Relaxed structures from a DFT study of AlMeCl2 adsorbed on bare Ir(111)

They can include metastable forms and reference structures, such as a clean host or a free molecule. Learned potentials proposed many of the starting structures, and made any amorphous part.

A slab (AlCCl2H3Ir64), relaxed in r2SCAN+rVV10 with the first 32 atoms held:
71
Lattice="10.8437 0 0 -5.4218 9.3909 0 0 0 28" pbc="T T F"
Ir 0 1.565 5
Ir 2.711 1.565 5
Ir 5.422 1.565 5
Ir 8.133 1.565 5
Ir -1.355 3.913 5
Ir 1.355 3.913 5
Ir 4.066 3.913 5
Ir 6.777 3.913 5
Ir -2.711 6.261 5
Ir 0 6.261 5
Ir 2.711 6.261 5
Ir 5.422 6.261 5
Ir -4.066 8.608 5
Ir -1.355 8.608 5
Ir 1.355 8.608 5
Ir 4.066 8.608 5
Ir 1.355 0.783 7.213
Ir 4.066 0.783 7.213
Ir 6.777 0.783 7.213
Ir 9.488 0.783 7.213
Ir 0 3.13 7.213
Ir 2.711 3.13 7.213
Ir 5.422 3.13 7.213
Ir 8.133 3.13 7.213
Ir -1.355 5.478 7.213
Ir 1.355 5.478 7.213
Ir 4.066 5.478 7.213
Ir 6.777 5.478 7.213
Ir -2.711 7.826 7.213
Ir 0 7.826 7.213
Ir 2.711 7.826 7.213
Ir 5.422 7.826 7.213
Ir 8.142 0 9.384
Ir 1.357 2.35 9.382
Ir 4.075 2.344 9.384
Ir -1.35 2.357 9.399
Ir 6.793 2.353 9.391
Ir -2.688 4.69 9.424
Ir -0.01 4.691 9.447
Ir 2.71 4.691 9.388
Ir 5.439 4.69 9.392
Ir -1.343 7.023 9.414
Ir 1.35 7.031 9.409
Ir 4.074 7.035 9.386
Ir 6.775 7.04 9.366
Ir -5.414 9.39 9.388
Ir -2.702 9.384 9.385
Ir 0.004 9.38 9.389
Ir 0.024 1.536 11.543
Ir 8.122 1.544 11.547
Ir 2.721 1.561 11.557
Ir 5.429 1.56 11.56
Ir 1.402 3.889 11.553
Ir 4.079 3.906 11.558
Ir 6.762 3.896 11.577
Ir -2.739 6.286 11.575
Ir 0.035 6.278 11.638
Ir 2.741 6.255 11.556
Ir 5.425 6.263 11.555
Ir -4.059 8.601 11.551
Ir -1.356 8.634 11.56
Ir 1.373 8.619 11.554
Ir 4.074 8.603 11.559
Ir -1.34 3.856 11.777
Al -1.942 5.416 13.702
C -1.092 3.331 13.888
H 9.341 2.325 13.979
H -0.029 3.319 14.122
Cl 0.022 6.391 14.14
H -1.577 3.817 14.766
Cl -3.262 5.652 15.336

A slab (AlCCl2H3Ir64), relaxed in r2SCAN+rVV10 with the first 32 atoms held:
71
Lattice="10.8437 0 0 -5.4218 9.3909 0 0 0 28" pbc="T T F"
Ir 0 1.565 5
Ir 2.711 1.565 5
Ir 5.422 1.565 5
Ir 8.133 1.565 5
Ir -1.355 3.913 5
Ir 1.355 3.913 5
Ir 4.066 3.913 5
Ir 6.777 3.913 5
Ir -2.711 6.261 5
Ir 0 6.261 5
Ir 2.711 6.261 5
Ir 5.422 6.261 5
Ir -4.066 8.608 5
Ir -1.355 8.608 5
Ir 1.355 8.608 5
Ir 4.066 8.608 5
Ir 1.355 0.783 7.213
Ir 4.066 0.783 7.213
Ir 6.777 0.783 7.213
Ir 9.488 0.783 7.213
Ir 0 3.13 7.213
Ir 2.711 3.13 7.213
Ir 5.422 3.13 7.213
Ir 8.133 3.13 7.213
Ir -1.355 5.478 7.213
Ir 1.355 5.478 7.213
Ir 4.066 5.478 7.213
Ir 6.777 5.478 7.213
Ir -2.711 7.826 7.213
Ir 0 7.826 7.213
Ir 2.711 7.826 7.213
Ir 5.422 7.826 7.213
Ir -1.35 2.345 9.379
Ir 4.072 2.349 9.391
Ir 6.781 2.342 9.385
Ir 1.364 2.353 9.387
Ir -2.703 4.695 9.385
Ir 0.009 4.702 9.403
Ir 2.711 4.696 9.38
Ir 5.424 4.694 9.386
Ir -4.065 7.038 9.39
Ir -1.334 7.037 9.416
Ir 4.066 7.043 9.38
Ir -2.701 9.385 9.389
Ir 0.016 9.376 9.417
Ir 2.71 9.38 9.403
Ir 5.421 9.381 9.387
Ir 1.358 7.042 9.456
Ir 8.145 1.588 11.547
Ir -1.369 3.891 11.547
Ir 0.003 1.564 11.558
Ir 2.709 1.563 11.561
Ir 5.414 1.591 11.555
Ir 1.374 3.883 11.553
Ir 4.072 3.915 11.561
Ir 6.781 3.911 11.558
Ir -0.032 6.237 11.638
Ir 2.745 6.241 11.612
Ir -2.737 6.255 11.555
Ir 5.422 6.255 11.561
Ir -4.065 8.611 11.561
Ir -1.386 8.626 11.559
Ir 1.36 8.647 11.638
Ir 4.101 8.607 11.553
Al 2.007 6.667 13.922
Cl -0.149 5.985 14.085
Cl 1.522 8.877 14.084
H 3.173 4.972 15.408
C 3.063 6.059 15.432
H 4.064 6.496 15.397
H 2.595 6.339 16.379

A slab (AlCCl2H3Ir64), relaxed in rev-vdW-DF2 with the first 32 atoms held:
71
Lattice="10.9141 0 0 -5.4571 9.4519 0 0 0 28.182" pbc="T T F"
Ir 0 1.575 5.033
Ir 2.729 1.575 5.033
Ir 5.457 1.575 5.033
Ir 8.186 1.575 5.033
Ir -1.364 3.938 5.033
Ir 1.364 3.938 5.033
Ir 4.092 3.938 5.033
Ir 6.821 3.938 5.033
Ir -2.729 6.302 5.033
Ir 0 6.302 5.033
Ir 2.729 6.302 5.033
Ir 5.457 6.302 5.033
Ir -4.092 8.664 5.033
Ir -1.364 8.664 5.033
Ir 1.364 8.664 5.033
Ir 4.092 8.664 5.033
Ir 1.364 0.788 7.26
Ir 4.092 0.788 7.26
Ir 6.821 0.788 7.26
Ir 9.55 0.788 7.26
Ir 0 3.15 7.26
Ir 2.729 3.15 7.26
Ir 5.457 3.15 7.26
Ir 8.186 3.15 7.26
Ir -1.364 5.514 7.26
Ir 1.364 5.514 7.26
Ir 4.092 5.514 7.26
Ir 6.821 5.514 7.26
Ir -2.729 7.877 7.26
Ir 0 7.877 7.26
Ir 2.729 7.877 7.26
Ir 5.457 7.877 7.26
Ir 1.37 2.365 9.446
Ir 4.1 2.358 9.444
Ir 6.83 2.364 9.447
Ir -2.712 4.724 9.441
Ir 2.73 4.728 9.442
Ir 5.465 4.725 9.447
Ir -4.082 7.093 9.44
Ir -5.446 9.449 9.446
Ir 2.73 9.445 9.448
Ir -1.356 2.372 9.452
Ir 0.004 4.743 9.476
Ir -1.354 7.081 9.508
Ir 1.35 7.082 9.471
Ir 4.094 7.085 9.451
Ir -2.712 9.438 9.469
Ir -0.006 9.433 9.475
Ir 0.003 1.574 11.635
Ir 2.728 1.596 11.625
Ir 5.474 1.595 11.628
Ir 8.195 1.577 11.638
Ir -1.37 3.919 11.64
Ir 1.385 3.91 11.623
Ir 4.102 3.936 11.632
Ir 6.821 3.935 11.635
Ir 2.768 6.301 11.621
Ir 5.467 6.296 11.631
Ir -4.122 8.666 11.629
Ir 1.395 8.686 11.628
Ir 4.099 8.668 11.635
Ir -2.778 6.28 11.659
Ir -1.358 8.708 11.714
Ir 0.07 6.265 11.848
Al -1.584 6.592 13.773
C 0.679 6.148 13.948
H 1.759 6.378 13.938
Cl -1.509 8.802 14.216
H 0.555 5.143 14.372
H 0.314 6.901 14.685
Cl -2.239 5.54 15.488

A slab (AlCCl2H3Ir64), relaxed in vdW-DF2 with the first 32 atoms held:
71
Lattice="11.2731 0 0 -5.6365 9.7628 0 0 0 29.1088" pbc="T T F"
Ir 0 1.627 5.198
Ir 2.818 1.627 5.198
Ir 5.637 1.627 5.198
Ir 8.455 1.627 5.198
Ir -1.409 4.068 5.198
Ir 1.409 4.068 5.198
Ir 4.227 4.068 5.198
Ir 7.045 4.068 5.198
Ir -2.818 6.509 5.198
Ir 0 6.509 5.198
Ir 2.818 6.509 5.198
Ir 5.637 6.509 5.198
Ir -4.227 8.949 5.198
Ir -1.409 8.949 5.198
Ir 1.409 8.949 5.198
Ir 4.227 8.949 5.198
Ir 1.409 0.814 7.499
Ir 4.227 0.814 7.499
Ir 7.045 0.814 7.499
Ir 9.864 0.814 7.499
Ir 0 3.254 7.499
Ir 2.818 3.254 7.499
Ir 5.637 3.254 7.499
Ir 8.455 3.254 7.499
Ir -1.409 5.695 7.499
Ir 1.409 5.695 7.499
Ir 4.227 5.695 7.499
Ir 7.045 5.695 7.499
Ir -2.818 8.136 7.499
Ir 0 8.136 7.499
Ir 2.818 8.136 7.499
Ir 5.637 8.136 7.499
Ir 4.232 2.436 9.747
Ir -2.798 4.882 9.746
Ir 2.813 4.886 9.748
Ir -4.214 7.327 9.746
Ir 1.41 2.449 9.752
Ir 7.054 2.445 9.752
Ir -1.401 2.456 9.759
Ir 0 4.911 9.783
Ir 5.644 4.882 9.75
Ir -1.398 7.31 9.814
Ir 1.388 7.314 9.774
Ir 4.223 7.317 9.763
Ir -2.803 9.747 9.775
Ir -0.01 9.737 9.786
Ir -5.627 9.761 9.75
Ir 2.816 9.755 9.754
Ir 0.002 1.626 12.013
Ir 8.466 1.629 12.019
Ir 2.814 1.653 12.003
Ir 5.654 1.65 12.006
Ir 1.422 4.044 12.005
Ir -1.408 4.056 12.022
Ir 4.24 4.064 12.01
Ir 7.044 4.067 12.014
Ir 2.855 6.511 11.998
Ir 5.652 6.503 12.011
Ir -4.264 8.954 12.005
Ir 1.433 8.969 12.011
Ir 4.232 8.956 12.015
Ir -2.865 6.49 12.058
Ir -1.394 9.001 12.09
Ir 0.086 6.457 12.421
Al -1.756 6.826 14.237
H 1.998 6.39 14.403
C 0.907 6.393 14.477
Cl -1.604 9.006 14.779
H 0.605 5.478 14.984
H 0.646 7.272 15.068
Cl -2.201 5.667 15.968
